Relaxed structures from a DFT study of Cl on O's site in a stack of orthorhombic Hf0.5Zr0.5O2 between TiN(111) electrodes with 5.6 more O per nm²

They can include metastable forms and reference structures, such as a clean host or a free molecule. Learned potentials proposed many of the starting structures, and made any amorphous part.

A periodic cell (ClHf36N60O161Ti80Zr36, net moment 1.2 μB), relaxed in HSE06:
374
Lattice="15.1531 0 0 0 10.5307 0 -0.4786 1.3889 25.1728" pbc="T T T"
Ti 10.659 2.458 0.03
Ti 10.753 7.767 0.03
Ti 12.239 10.426 0.023
Ti 7.668 2.42 0.077
Ti 1.7 2.496 0.085
Ti 3.209 5.066 0.072
Ti 9.196 5.062 0.051
Ti 12.298 5.183 0.071
Ti 7.686 7.702 0.054
Ti 1.68 7.777 0.088
Ti 3.182 10.321 0.057
Ti 9.22 10.342 0.074
N 1.659 0.731 1.127
N 10.733 0.748 1.143
N 4.696 0.765 1.125
N 13.753 0.846 1.087
N 0.175 3.439 1.097
N 6.175 3.412 1.12
N 12.233 3.439 1.051
N 1.655 6 1.117
N 4.694 6.046 1.14
N 10.755 5.989 1.095
N 0.12 8.691 1.087
N 6.185 8.68 1.119
N 12.272 8.694 1.094
N 7.731 0.728 1.168
N 9.171 3.337 1.18
N 3.173 3.388 1.199
N 7.739 5.996 1.152
N 13.764 6.073 1.175
N 9.205 8.609 1.154
N 3.148 8.652 1.193
Ti 6.238 1.608 2.329
Ti 9.234 1.636 2.301
Ti 0.141 1.658 2.295
Ti 3.162 1.67 2.272
Ti 12.257 1.712 2.257
Ti 1.68 4.316 2.313
Ti 7.66 4.314 2.311
Ti 10.708 4.291 2.269
Ti 13.81 4.302 2.251
Ti 0.126 6.917 2.302
Ti 6.247 6.882 2.315
Ti 9.242 6.904 2.289
Ti 3.201 6.958 2.288
Ti 12.264 6.975 2.275
Ti 4.654 9.459 2.345
Ti 1.693 9.583 2.329
Ti 7.676 9.585 2.323
Ti 10.731 9.574 2.272
Ti 13.787 9.582 2.253
Ti 4.679 4.2 2.369
N 1.651 2.539 3.528
N 10.744 2.518 3.53
N 13.768 2.553 3.51
N 0.142 5.168 3.528
N 3.17 5.157 3.548
N 12.258 5.176 3.514
N 1.643 7.802 3.525
N 10.749 7.787 3.526
N 13.77 7.817 3.521
N 0.138 10.434 3.523
N 3.171 10.424 3.55
N 12.268 10.449 3.509
N 4.686 2.518 3.562
N 7.701 2.504 3.559
N 6.178 5.135 3.561
N 9.197 5.149 3.552
N 4.688 7.787 3.568
N 7.705 7.771 3.553
N 6.179 10.398 3.559
N 9.203 10.408 3.552
Ti 4.654 6.041 4.747
Ti 7.674 0.717 4.842
Ti 1.615 0.777 4.788
Ti 4.66 0.782 4.759
Ti 10.736 0.75 4.782
Ti 13.78 0.77 4.769
Ti 0.11 3.409 4.779
Ti 3.158 3.372 4.833
Ti 6.222 3.368 4.832
Ti 9.255 3.398 4.778
Ti 12.272 3.406 4.764
Ti 1.622 6.044 4.789
Ti 7.675 5.978 4.83
Ti 10.735 6.015 4.775
Ti 13.786 6.032 4.782
Ti 3.153 8.639 4.832
Ti 6.216 8.638 4.832
Ti 9.242 8.647 4.772
Ti 0.098 8.685 4.781
Ti 12.272 8.673 4.771
N 9.227 1.641 5.948
N 0.134 1.682 5.945
N 3.15 1.672 5.915
N 12.245 1.694 5.925
N 1.64 4.322 5.938
N 10.749 4.32 5.886
N 13.757 4.308 5.938
N 0.141 6.948 5.947
N 3.154 6.934 5.914
N 12.247 6.958 5.921
N 1.645 9.589 5.943
N 10.742 9.591 5.883
N 13.751 9.578 5.943
N 6.161 1.591 6.005
N 7.737 4.246 5.996
N 4.669 4.279 5.967
N 6.16 6.855 5.987
N 9.225 6.904 5.951
N 7.738 9.511 5.983
N 4.672 9.552 5.964
Ti 7.705 2.481 7.043
Ti 1.687 2.573 7.01
Ti 10.729 2.613 6.991
Ti 13.772 2.568 7.03
Ti 0.127 5.189 7.045
Ti 3.147 5.23 7.009
Ti 12.208 5.197 6.973
Ti 1.69 7.835 7.005
Ti 7.691 7.756 7.046
Ti 13.776 7.827 7.031
Ti 10.732 7.89 6.984
Ti 0.127 10.466 7.036
Ti 3.165 10.503 7.013
Ti 12.212 10.469 6.992
Ti 4.65 2.504 7.101
Ti 6.166 5.072 7.091
Ti 9.256 5.149 7.068
Ti 4.654 7.78 7.079
Ti 6.178 10.321 7.109
Ti 9.244 10.408 7.068
O 10.732 0.846 8.227
O 10.786 6.154 8.198
O 1.613 0.853 8.311
O 3.163 3.49 8.263
O 12.295 3.512 8.299
O 1.624 6.119 8.303
O 12.276 8.746 8.308
O 3.154 8.757 8.257
O 9.302 3.28 8.413
O 6.293 8.486 8.447
O 9.28 8.575 8.396
O 4.545 0.63 8.512
O 7.516 0.588 8.505
O 13.961 0.741 8.517
O 6.356 3.21 8.506
O -0.054 3.371 8.503
O 4.518 5.891 8.498
O 7.428 5.861 8.476
O 13.998 6.008 8.538
O -0.067 8.646 8.526
Hf 0.462 1.752 9.78
Hf 8.032 4.124 9.828
Hf 13.42 4.369 9.823
Hf 5.843 6.82 9.823
Hf 0.485 6.996 9.778
Hf 13.467 9.606 9.775
Hf 5.87 1.527 9.878
Hf 8.073 9.439 9.871
Hf 10.663 1.849 10.005
Hf 3.311 4.557 10.022
Hf 10.695 7.079 9.992
Hf 3.292 9.829 10.013
O 9.293 5.695 10.391
O 1.841 3.154 10.641
O 1.845 8.424 10.646
O 12.076 10.961 10.645
O 12.114 5.751 10.663
O 12.045 3.13 10.848
O 4.624 3.152 10.796
O 7.192 7.853 10.842
O 4.604 8.413 10.786
O 9.309 10.968 10.768
O 1.904 0.62 10.867
O 7.195 2.582 10.931
O 1.927 5.88 10.862
O 12.072 8.423 10.878
O 6.702 10.472 10.943
O 6.784 5.284 10.968
O 14.517 3.136 11.134
O 9.503 3.156 11.093
O 14.541 8.389 11.146
O 9.504 8.485 11.098
O 14.572 11.017 11.111
O 4.428 0.682 11.221
O 14.604 5.772 11.152
O 4.466 5.93 11.221
Zr 13.052 1.838 12.147
Zr 3.075 2.128 12.081
Zr 8.354 6.604 12.054
Zr 13.128 7.121 12.147
Zr 3.089 7.387 12.09
Zr 10.828 9.912 12.072
Zr 0.94 4.535 12.19
Zr 0.918 9.809 12.179
Zr 10.668 4.545 12.318
Zr 8.447 1.707 12.371
O 10.458 6.56 12.37
Zr 5.42 9.659 12.445
Zr 5.485 4.38 12.46
O 1.676 3.057 13.45
O 11.888 3.085 13.426
O 6.859 3.164 13.446
O 12.488 5.582 13.377
O 2.13 5.856 13.431
O 1.655 8.331 13.441
O 11.894 8.4 13.412
O 12.276 10.889 13.413
O 2.094 11.111 13.439
O 7.009 5.808 13.45
O 6.776 8.557 13.521
O 6.996 11.139 13.474
O 4.316 2.734 13.664
O 4.301 7.972 13.694
O 9.566 10.47 13.663
O 14.23 2.402 13.858
O 14.215 7.668 13.893
O -0.235 10.332 13.885
O 9.248 2.566 14.017
O -0.141 5.035 13.967
O 4.693 5.302 14.087
O 4.655 10.587 14.097
Cl 9.008 7.588 14.295
O 10.153 4.963 14.429
Hf 10.922 1.565 14.622
Hf 8.208 4.322 14.641
Hf 0.733 1.555 14.724
Hf 13.303 4.115 14.667
Hf 3.036 4.264 14.674
Hf 11.219 6.698 14.659
Hf 0.749 6.827 14.725
Hf 5.852 6.974 14.745
Hf 13.247 9.443 14.69
Hf 3.018 9.521 14.674
Hf 5.786 1.748 14.752
Hf 7.951 9.739 14.779
O 11.894 2.936 15.917
O 12.39 5.591 15.948
O 11.933 8.209 15.933
O 12.175 10.835 15.93
O 1.782 2.963 15.97
O 6.815 3.088 15.98
O 2.124 5.601 15.991
O 7.204 5.723 15.96
O 1.788 8.221 15.97
O 6.763 8.381 16.042
O 2.069 10.859 15.993
O 7.066 11.022 16.032
O 9.792 1.098 16.367
O 4.169 3.726 16.389
O 4.12 9.006 16.423
O 14.291 8.955 16.442
O -0.309 1.033 16.461
O 4.749 1.159 16.533
O 14.291 3.653 16.452
O -0.22 6.341 16.506
O 4.81 6.43 16.502
O 9.122 9.115 16.505
O 9.122 3.758 16.557
O 9.999 6.457 16.612
Zr 13.208 1.944 17.242
Zr 10.821 4.624 17.152
Zr 5.811 4.654 17.231
Zr 8.246 7.284 17.248
Zr 10.812 9.868 17.246
Zr 3.116 2.005 17.311
Zr 8.191 2.029 17.262
Zr 0.735 4.597 17.276
Zr 13.261 7.226 17.253
Zr 3.14 7.251 17.287
Zr 0.723 9.865 17.308
Zr 5.72 9.9 17.305
O 11.83 3.248 18.465
O 7.169 5.941 18.516
O 12.22 5.877 18.469
O 11.863 8.513 18.476
O 12.181 11.156 18.53
O 1.766 3.309 18.587
O 6.801 3.313 18.57
O 2.103 5.922 18.581
O 1.779 8.557 18.588
O 6.797 8.57 18.592
O 2.07 11.205 18.591
O 7.136 11.192 18.555
O 4.138 2.63 19.047
O 9.168 2.56 19.029
O 14.247 2.574 18.953
O -0.307 5.227 18.986
O 4.738 5.243 18.966
O 9.835 5.175 18.961
O 4.165 7.901 19.015
O 9.192 7.87 19.005
O 14.267 7.889 18.971
O -0.307 10.489 19.038
O 4.715 10.517 19.021
O 9.81 10.48 18.988
Hf 13.143 4.311 19.715
Hf 10.877 6.92 19.723
Hf 0.7 1.709 19.835
Hf 5.818 1.717 19.787
Hf 10.844 1.701 19.779
Hf 8.211 4.334 19.809
Hf 3.112 4.351 19.845
Hf 0.71 6.946 19.792
Hf 5.83 6.957 19.762
Hf 8.16 9.591 19.815
Hf 13.16 9.559 19.781
Hf 3.116 9.593 19.854
O 11.841 3.029 21.047
O 12.172 5.653 20.984
O 11.797 8.3 21.024
O 7.094 5.629 21.078
O 7.098 10.908 21.107
O 12.191 10.981 21.142
O 1.712 3.022 21.176
O 6.773 3.029 21.184
O 2.064 5.679 21.188
O 1.687 8.299 21.195
O 6.791 8.266 21.193
O 2.107 10.918 21.187
O 9.701 6.302 21.338
O 14.213 3.667 21.363
O 4.717 6.316 21.394
O -0.359 6.384 21.425
O 4.738 11.605 21.438
O 9.732 11.574 21.425
O 9.215 3.668 21.487
O 9.187 8.943 21.508
O 14.142 9.006 21.459
O -0.315 11.582 21.539
O 4.126 3.69 21.559
O 4.126 8.92 21.564
Zr 8.192 1.972 22.249
Zr 10.807 9.865 22.226
Zr 3.148 1.989 22.259
Zr 13.267 2.105 22.338
Zr 10.829 4.729 22.32
Zr 3.156 7.177 22.298
Zr 8.194 7.166 22.273
Zr 0.587 9.834 22.277
Zr 5.692 4.738 22.405
Zr 0.436 4.752 22.382
Zr 5.678 9.991 22.421
Zr 13.219 7.282 22.51
O 11.678 6.322 23.356
O 14.046 5.526 23.615
O 11.852 3.229 23.729
O 7.002 5.872 23.736
O 11.892 8.866 23.659
O -0.291 3.064 23.843
O 4.215 5.724 23.833
O -0.227 8.41 23.823
O 7.124 11.042 23.788
O 5.73 3.221 23.889
O 9.587 5.275 23.854
O 1.438 5.648 23.949
O 5.715 8.493 23.907
O 1.223 10.875 23.946
O 4.217 10.958 23.851
O 13.323 11.23 23.898
O 8.644 2.827 24.024
O 2.734 2.944 24.009
O 2.724 8.24 23.997
O 8.703 8.155 23.997
O 10.212 10.887 23.985
Ti 13.367 4.006 25.071
Ti -0.389 6.64 25.108
Ti 5.695 6.653 25.135
Ti 13.299 9.135 25.082
Ti -0.334 11.871 25.14
Ti 5.716 11.901 25.132
Ti 4.178 4 25.154
Ti 4.157 9.267 25.161
